Relaxed structures from a DFT study of Al(CH3)2 adsorbed on Al/Sc-terminated Al3Sc(111)

They can include metastable forms and reference structures, such as a clean host or a free molecule. Learned potentials proposed many of the starting structures, and made any amorphous part.

A slab (Al49C2H6Sc16), relaxed in rev-vdW-DF2 with the first 32 atoms held:
73
Lattice="11.5808 0 0 -5.7904 10.0292 0 0 0 25" pbc="T T F"
Sc 0 0 6
Al 2.895 0 6
Sc 5.79 0 6
Al 8.686 0 6
Al -1.448 2.507 6
Al 1.448 2.507 6
Al 4.343 2.507 6
Al 7.238 2.507 6
Sc -2.895 5.015 6
Al 0 5.015 6
Sc 2.895 5.015 6
Al 5.79 5.015 6
Al -4.343 7.522 6
Al -1.448 7.522 6
Al 1.448 7.522 6
Al 4.343 7.522 6
Al 1.448 0.836 8.364
Al 4.343 0.836 8.364
Al 7.238 0.836 8.364
Al 10.133 0.836 8.364
Sc 0 3.343 8.364
Al 2.895 3.343 8.364
Sc 5.79 3.343 8.364
Al 8.686 3.343 8.364
Al -1.448 5.85 8.364
Al 1.448 5.85 8.364
Al 4.343 5.85 8.364
Al 7.238 5.85 8.364
Sc -2.895 8.358 8.364
Al 0 8.358 8.364
Sc 2.895 8.358 8.364
Al 5.79 8.358 8.364
Sc 2.886 1.672 10.711
Sc 8.685 1.672 10.717
Sc -0.003 6.689 10.711
Sc 5.786 6.69 10.716
Al -0.004 1.708 10.771
Al 5.779 1.7 10.759
Al -1.446 4.178 10.781
Al 1.405 4.161 10.771
Al 4.355 4.163 10.757
Al 7.206 4.164 10.808
Al -2.899 6.701 10.786
Al 2.893 6.721 10.764
Al -4.322 9.18 10.765
Al -1.486 9.174 10.768
Al 1.469 9.182 10.759
Al 4.312 9.178 10.769
Sc 0 0.004 13.058
Sc 2.892 5.016 13.057
Sc -0.002 10.028 13.053
Al 7.274 2.434 13.213
Al -1.396 2.512 13.205
Al 4.369 2.531 13.197
Al 0.023 4.981 13.193
Sc 8.673 5.01 13.204
Al 5.744 5.077 13.197
Al 1.457 7.536 13.249
Al 4.317 7.54 13.241
Al -4.322 7.57 13.205
Al -1.459 7.564 13.203
Al -2.9 10.016 13.244
Al 2.889 9.991 13.228
Al 1.441 2.512 13.261
Al 7.063 4.097 15.338
H -2.028 5.491 15.3
C -2.837 5.044 15.918
H 5.05 2.956 16.506
H -2.32 4.311 16.56
H -3.188 5.872 16.557
C 5.962 3.469 16.841
H 6.537 2.77 17.471
H 5.663 4.319 17.477

A slab (Al49C2H6Sc16), relaxed in rev-vdW-DF2 with the first 32 atoms held:
73
Lattice="11.5808 0 0 -5.7904 10.0292 0 0 0 25" pbc="T T F"
Sc 0 0 6
Al 2.895 0 6
Sc 5.79 0 6
Al 8.686 0 6
Al -1.448 2.507 6
Al 1.448 2.507 6
Al 4.343 2.507 6
Al 7.238 2.507 6
Sc -2.895 5.015 6
Al 0 5.015 6
Sc 2.895 5.015 6
Al 5.79 5.015 6
Al -4.343 7.522 6
Al -1.448 7.522 6
Al 1.448 7.522 6
Al 4.343 7.522 6
Al 1.448 0.836 8.364
Al 4.343 0.836 8.364
Al 7.238 0.836 8.364
Al 10.133 0.836 8.364
Sc 0 3.343 8.364
Al 2.895 3.343 8.364
Sc 5.79 3.343 8.364
Al 8.686 3.343 8.364
Al -1.448 5.85 8.364
Al 1.448 5.85 8.364
Al 4.343 5.85 8.364
Al 7.238 5.85 8.364
Sc -2.895 8.358 8.364
Al 0 8.358 8.364
Sc 2.895 8.358 8.364
Al 5.79 8.358 8.364
Sc 2.888 1.676 10.712
Sc 8.685 1.668 10.708
Sc 0.003 6.688 10.708
Sc 5.786 6.689 10.717
Al -0.007 1.713 10.771
Al 5.788 1.706 10.768
Al -1.451 4.181 10.788
Al 1.409 4.164 10.772
Al 4.353 4.162 10.751
Al 7.214 4.167 10.809
Al -2.897 6.713 10.808
Al 2.894 6.718 10.763
Al -4.323 9.193 10.75
Al -1.479 9.178 10.768
Al 1.474 9.178 10.76
Al 4.315 9.179 10.763
Sc 2.898 5.013 13.055
Sc -5.788 10.028 13.055
Sc 0.006 10.026 13.052
Al -1.408 2.5 13.199
Al 4.357 2.51 13.229
Al 7.224 2.472 13.237
Al 5.757 4.949 13.184
Al 0.026 4.984 13.199
Sc 8.679 5.019 13.214
Al 1.474 7.537 13.247
Al 4.334 7.527 13.206
Al -4.302 7.583 13.182
Al -1.424 7.552 13.238
Al -2.89 10.016 13.228
Al 2.895 9.998 13.247
Al 1.436 2.514 13.263
H -2.035 4.513 15.321
Al 7.082 5.943 15.346
C -2.835 4.977 15.936
H 5.067 7.105 16.498
H 8.378 4.159 16.579
H -2.306 5.702 16.579
C 5.976 6.591 16.839
H 5.674 5.748 17.482
H 6.554 7.294 17.461

A slab (Al49C2H6Sc16), relaxed in rev-vdW-DF2 with the first 32 atoms held:
73
Lattice="11.5808 0 0 -5.7904 10.0292 0 0 0 25" pbc="T T F"
Sc 0 0 6
Al 2.895 0 6
Sc 5.79 0 6
Al 8.686 0 6
Al -1.448 2.507 6
Al 1.448 2.507 6
Al 4.343 2.507 6
Al 7.238 2.507 6
Sc -2.895 5.015 6
Al 0 5.015 6
Sc 2.895 5.015 6
Al 5.79 5.015 6
Al -4.343 7.522 6
Al -1.448 7.522 6
Al 1.448 7.522 6
Al 4.343 7.522 6
Al 1.448 0.836 8.364
Al 4.343 0.836 8.364
Al 7.238 0.836 8.364
Al 10.133 0.836 8.364
Sc 0 3.343 8.364
Al 2.895 3.343 8.364
Sc 5.79 3.343 8.364
Al 8.686 3.343 8.364
Al -1.448 5.85 8.364
Al 1.448 5.85 8.364
Al 4.343 5.85 8.364
Al 7.238 5.85 8.364
Sc -2.895 8.358 8.364
Al 0 8.358 8.364
Sc 2.895 8.358 8.364
Al 5.79 8.358 8.364
Sc 2.888 1.675 10.712
Sc 8.685 1.668 10.708
Sc 0.002 6.688 10.708
Sc 5.786 6.689 10.717
Al -0.007 1.712 10.772
Al 5.788 1.706 10.768
Al -1.451 4.181 10.788
Al 1.408 4.164 10.771
Al 4.353 4.161 10.75
Al 7.214 4.167 10.808
Al -2.897 6.713 10.809
Al 2.894 6.718 10.763
Al -4.323 9.193 10.751
Al -1.479 9.178 10.768
Al 1.474 9.178 10.76
Al 4.315 9.178 10.763
Sc 2.898 5.012 13.055
Sc -5.788 10.027 13.056
Sc 0.006 10.025 13.052
Al -1.408 2.499 13.199
Al 4.357 2.509 13.229
Al 7.224 2.471 13.238
Al 5.757 4.948 13.18
Al 0.026 4.984 13.199
Sc 8.679 5.018 13.215
Al 1.474 7.537 13.247
Al 4.334 7.527 13.206
Al -4.303 7.582 13.187
Al -1.424 7.551 13.237
Al -2.89 10.015 13.228
Al 2.895 9.998 13.247
Al 1.436 2.513 13.264
H -2.028 4.521 15.322
Al 7.076 5.932 15.346
C -2.835 4.976 15.936
H 5.057 7.082 16.503
H 8.384 4.153 16.575
H -2.314 5.705 16.582
C 5.955 6.547 16.842
H 5.632 5.687 17.451
H 6.529 7.222 17.497
